Relaxed structures: W(110) on Ti-ended Ti3SiC2(0001) (312 MAX structure)

The metal film is strained to fit the substrate, and the learned potential PET-MAD placed it. DFT then relaxed the substrate's upper half and the film's two nearest planes, with the rest of the film rigid.

The substrate's slab alone (20 C, 10 Si and 30 Ti atoms), relaxed in r2SCAN+rVV10:
60
Lattice="4.5923 -2.6514 0 6.1231 5.3027 0 0 0 36.0897" pbc="T T F"
Si 3.06 -0.002 5.5
Si 6.122 -0.002 5.5
Si 4.591 2.65 5.5
Si 7.652 2.65 5.5
Si 6.121 5.301 5.5
Ti 3.061 -1.768 7.644
Ti 1.53 0.884 7.644
Ti 4.592 0.884 7.644
Ti 7.654 0.884 7.644
Ti 6.123 3.535 7.644
C 1.531 -0.884 8.748
C 4.592 -0.884 8.748
C 3.062 1.767 8.748
C 6.123 1.767 8.748
C 9.185 1.767 8.748
Ti 0 0 10.032
Ti 3.062 0 10.032
Ti 6.123 0 10.032
Ti 4.592 2.651 10.032
Ti 7.654 2.651 10.032
C 3.061 -1.768 11.312
C 1.531 0.884 11.312
C 4.592 0.884 11.312
C 7.654 0.884 11.312
C 6.123 3.535 11.312
Ti 1.531 -0.884 12.421
Ti 4.592 -0.884 12.421
Ti 3.062 1.768 12.421
Ti 6.123 1.768 12.421
Ti 9.185 1.768 12.421
Si 0 0 14.446
Si 3.062 0 14.446
Si 6.123 0 14.446
Si 4.592 2.651 14.446
Si 7.654 2.651 14.446
Ti 1.531 -0.884 16.487
Ti 4.593 -0.884 16.487
Ti 3.062 1.767 16.487
Ti 6.123 1.767 16.487
Ti 9.185 1.767 16.487
C 3.062 -1.768 17.59
C 1.531 0.883 17.59
C 4.593 0.883 17.59
C 7.654 0.883 17.59
C 6.123 3.534 17.59
Ti 0.001 -0.001 18.853
Ti 3.062 -0.001 18.853
Ti 6.124 -0.001 18.853
Ti 4.593 2.651 18.853
Ti 7.655 2.651 18.853
C 1.532 -0.885 20.187
C 4.593 -0.885 20.187
C 3.063 1.767 20.187
C 6.124 1.767 20.187
C 9.185 1.767 20.187
Ti 3.063 -1.769 21.218
Ti 1.532 0.883 21.218
Ti 4.593 0.883 21.218
Ti 7.655 0.883 21.218
Ti 6.124 3.534 21.218

The strained film alone (24 W atoms), relaxed in r2SCAN+rVV10:
24
Lattice="4.5923 -2.6514 0 6.1231 5.3027 0 0 0 36.0897" pbc="T T F"
W 4.588 -0.079 23.449
W 2.292 1.246 23.449
W 7.394 1.246 23.449
W 5.098 2.572 23.449
W 10.201 2.572 23.449
W 7.905 3.898 23.449
W 3.187 -0.741 25.659
W 0.891 0.584 25.659
W 5.994 0.584 25.659
W 3.698 1.91 25.659
W 8.8 1.91 25.659
W 6.504 3.236 25.659
W 4.59 -0.079 27.945
W 2.294 1.247 27.945
W 7.397 1.247 27.945
W 5.101 2.572 27.945
W 10.203 2.572 27.945
W 7.907 3.898 27.945
W 3.187 -0.742 30.181
W 0.891 0.584 30.181
W 5.994 0.584 30.181
W 3.697 1.91 30.181
W 8.8 1.91 30.181
W 6.504 3.235 30.181
